Relaxed surfaces of Ti3Al2Si4 (Imm2)

Miller indices refer to the conventional cell with roughly a = 3.6 Å, b = 10.9 Å, c = 26.7 Å. A slab's termination, or an adsorbate's site, needn't be the most stable one. Unless it was free, the lattice is the bulk crystal's, which may come from another functional.

A (001) slab (8 Al, 16 Si and 12 Ti atoms), relaxed in RPBE with the first 18 atoms held:
36
Lattice="3.6551 0 0 0 11.0543 0 0 0 26.7145" pbc="T T F"
Si 0 0 6.384
Si 0 3.69 6.404
Si 0 7.364 6.404
Ti 1.828 1.846 6.66
Ti 1.828 5.527 6.691
Ti 1.828 9.208 6.66
Al 1.828 0 8.732
Si 0 1.833 8.737
Si 0 9.221 8.737
Al 1.828 3.679 8.764
Si 0 5.527 8.837
Al 1.828 7.375 8.764
Ti 0 0 10.828
Ti 0 3.559 10.854
Ti 0 7.495 10.854
Al 1.828 5.527 11.158
Si 1.828 1.801 11.337
Si 1.828 9.254 11.337
Si 1.828 0 13.024
Si 1.828 3.69 12.95
Si 1.828 7.364 12.95
Ti 0 1.833 13.446
Ti 0 9.221 13.446
Ti 0 5.527 13.463
Al 0 0 15.518
Al 0 3.673 15.55
Al 0 7.381 15.55
Si 1.828 1.836 15.567
Si 1.828 9.218 15.567
Si 1.828 5.527 15.68
Ti 1.828 0 17.612
Ti 1.828 3.52 17.631
Ti 1.828 7.534 17.631
Si 0 1.799 17.922
Al 0 5.527 17.945
Si 0 9.255 17.922

A (001) slab with H added as an adsorbate (16 Al, 1 H, 32 Si and 24 Ti atoms), relaxed in RPBE with the first 36 atoms held:
73
Lattice="7.3102 0 0 0 11.0543 0 0 0 26.7145" pbc="T T F"
Si 0 0 6.384
Si 3.655 0 6.384
Si 0 3.69 6.404
Si 3.655 3.69 6.404
Si 0 7.364 6.404
Si 3.655 7.364 6.404
Ti 1.828 1.846 6.66
Ti 5.483 1.846 6.66
Ti 1.828 5.527 6.691
Ti 5.483 5.527 6.691
Ti 1.828 9.208 6.66
Ti 5.483 9.208 6.66
Al 1.828 0 8.732
Al 5.483 0 8.732
Si 0 1.833 8.737
Si 3.655 1.833 8.737
Si 0 9.221 8.737
Si 3.655 9.221 8.737
Al 1.828 3.679 8.764
Al 5.483 3.679 8.764
Si 0 5.527 8.837
Si 3.655 5.527 8.837
Al 1.828 7.375 8.764
Al 5.483 7.375 8.764
Ti 0 0 10.828
Ti 3.655 0 10.828
Ti 0 3.559 10.854
Ti 3.655 3.559 10.854
Ti 0 7.495 10.854
Ti 3.655 7.495 10.854
Al 1.828 5.527 11.158
Al 5.483 5.527 11.158
Si 1.828 1.801 11.337
Si 5.483 1.801 11.337
Si 1.828 9.254 11.337
Si 5.483 9.254 11.337
Si 1.827 3.689 12.94
Si 5.483 3.688 12.942
Si 1.827 7.365 12.94
Si 5.483 7.366 12.942
Si 1.827 0 13.023
Si 5.483 0 13.017
Ti 0.001 1.833 13.455
Ti 3.654 1.833 13.455
Ti 0 5.527 13.477
Ti 3.655 5.527 13.477
Ti 0.001 9.221 13.455
Ti 3.654 9.221 13.455
Al 0.001 0 15.528
Al 3.654 0 15.528
Si 1.827 1.836 15.579
Si 5.482 1.833 15.571
Al 0.001 3.666 15.553
Al 3.653 3.666 15.553
Si 1.827 5.527 15.624
Si 5.482 5.527 15.634
Al 0.001 7.388 15.553
Al 3.653 7.388 15.553
Si 1.827 9.219 15.579
Si 5.482 9.221 15.571
Ti 1.827 0 17.624
Ti 5.482 0 17.626
Ti 5.482 3.506 17.637
Ti 5.482 7.549 17.637
Ti 1.827 3.592 17.664
Ti 1.827 7.462 17.664
Si 0.017 1.81 17.926
Si 3.637 1.81 17.927
Al 3.759 5.527 17.882
Al 7.206 5.527 17.883
Si 0.017 9.244 17.926
Si 3.637 9.245 17.927
H 1.826 5.527 18.518

A (001) slab with H added as an adsorbate (16 Al, 1 H, 32 Si and 24 Ti atoms), relaxed in RPBE with the first 36 atoms held:
73
Lattice="7.3102 0 0 0 11.0543 0 0 0 26.7145" pbc="T T F"
Si 0 0 6.384
Si 3.655 0 6.384
Si 0 3.69 6.404
Si 3.655 3.69 6.404
Si 0 7.364 6.404
Si 3.655 7.364 6.404
Ti 1.828 1.846 6.66
Ti 5.483 1.846 6.66
Ti 1.828 5.527 6.691
Ti 5.483 5.527 6.691
Ti 1.828 9.208 6.66
Ti 5.483 9.208 6.66
Al 1.828 0 8.732
Al 5.483 0 8.732
Si 0 1.833 8.737
Si 3.655 1.833 8.737
Si 0 9.221 8.737
Si 3.655 9.221 8.737
Al 1.828 3.679 8.764
Al 5.483 3.679 8.764
Si 0 5.527 8.837
Si 3.655 5.527 8.837
Al 1.828 7.375 8.764
Al 5.483 7.375 8.764
Ti 0 0 10.828
Ti 3.655 0 10.828
Ti 0 3.559 10.854
Ti 3.655 3.559 10.854
Ti 0 7.495 10.854
Ti 3.655 7.495 10.854
Al 1.828 5.527 11.158
Al 5.483 5.527 11.158
Si 1.828 1.801 11.337
Si 5.483 1.801 11.337
Si 1.828 9.254 11.337
Si 5.483 9.254 11.337
Si 1.828 3.692 12.947
Si 5.483 3.692 12.947
Si 1.826 7.364 12.944
Si 5.484 7.364 12.944
Si 1.832 -0.001 13.017
Si 5.478 -0.001 13.017
Ti 0 1.831 13.446
Ti 3.655 1.835 13.449
Ti 0 9.224 13.446
Ti 0 5.529 13.468
Ti 3.655 5.534 13.472
Ti 3.655 9.215 13.463
Al 0 0.01 15.51
Al 3.655 0.003 15.516
Al 0 3.66 15.539
Al 3.655 3.685 15.549
Al 0 7.392 15.523
Si 1.835 1.842 15.568
Si 5.475 1.842 15.568
Al 3.655 7.374 15.572
Si 1.836 9.223 15.567
Si 5.474 9.223 15.567
Si 1.816 5.531 15.686
Si 5.494 5.531 15.686
Ti 1.85 0.022 17.614
Ti 5.46 0.022 17.614
Ti 1.828 3.534 17.629
Ti 5.483 3.534 17.629
Ti 1.763 7.546 17.661
Ti 5.547 7.546 17.661
Si 0 9.367 17.807
Si 0 1.809 17.937
Si 3.655 1.82 17.907
Al 0 5.443 17.942
Al 3.655 5.556 17.95
Si 3.655 9.251 17.952
H 0 7.134 18.613

A (001) slab with H added as an adsorbate (16 Al, 1 H, 32 Si and 24 Ti atoms), relaxed in RPBE with the first 36 atoms held:
73
Lattice="7.3102 0 0 0 11.0543 0 0 0 26.7145" pbc="T T F"
Si 0 1.799 6.272
Si 3.655 1.799 6.272
Al 0 5.527 6.261
Al 3.655 5.527 6.261
Si 0 9.255 6.272
Si 3.655 9.255 6.272
Ti 1.828 0 6.581
Ti 5.483 0 6.581
Ti 1.828 3.52 6.566
Ti 5.483 3.52 6.566
Ti 1.828 7.534 6.566
Ti 5.483 7.534 6.566
Si 1.828 5.527 8.523
Si 5.483 5.527 8.523
Si 1.828 1.836 8.631
Si 5.483 1.836 8.631
Al 0 3.673 8.648
Al 3.655 3.673 8.648
Al 0 7.381 8.648
Al 3.655 7.381 8.648
Si 1.828 9.219 8.631
Si 5.483 9.219 8.631
Al 0 0 8.678
Al 3.655 0 8.678
Ti 0 1.833 10.745
Ti 3.655 1.833 10.745
Ti 0 5.527 10.736
Ti 3.655 5.527 10.736
Ti 0 9.222 10.745
Ti 3.655 9.222 10.745
Si 1.828 0 11.189
Si 5.483 0 11.189
Si 1.828 3.688 11.267
Si 5.483 3.688 11.267
Si 1.828 7.366 11.267
Si 5.483 7.366 11.267
Si 1.83 1.806 12.872
Si 5.481 1.806 12.872
Si 1.83 9.248 12.872
Si 5.481 9.248 12.872
Al 1.822 5.527 13.053
Al 5.488 5.527 13.053
Ti 3.655 3.571 13.343
Ti 3.655 7.483 13.343
Ti 0 0 13.359
Ti 3.655 0 13.366
Ti 0 3.556 13.36
Ti 0 7.498 13.36
Al 1.833 3.679 15.441
Al 5.477 3.679 15.441
Si 0 5.527 15.376
Si 3.655 5.527 15.381
Al 1.833 7.375 15.441
Al 5.477 7.375 15.441
Al 1.818 0 15.478
Al 5.492 0 15.478
Si 0 1.836 15.488
Si 3.655 1.83 15.452
Si 0 9.218 15.488
Si 3.655 9.225 15.452
Ti 1.816 1.841 17.545
Ti 5.494 1.841 17.545
Ti 1.833 5.527 17.515
Ti 5.477 5.527 17.515
Ti 1.816 9.213 17.545
Ti 5.494 9.213 17.545
Si 3.655 0 17.703
Si 0 3.688 17.764
Si 3.655 3.677 17.841
Si 0 7.366 17.764
Si 3.655 7.378 17.841
Si 0 0 18.439
H 0 0 19.977
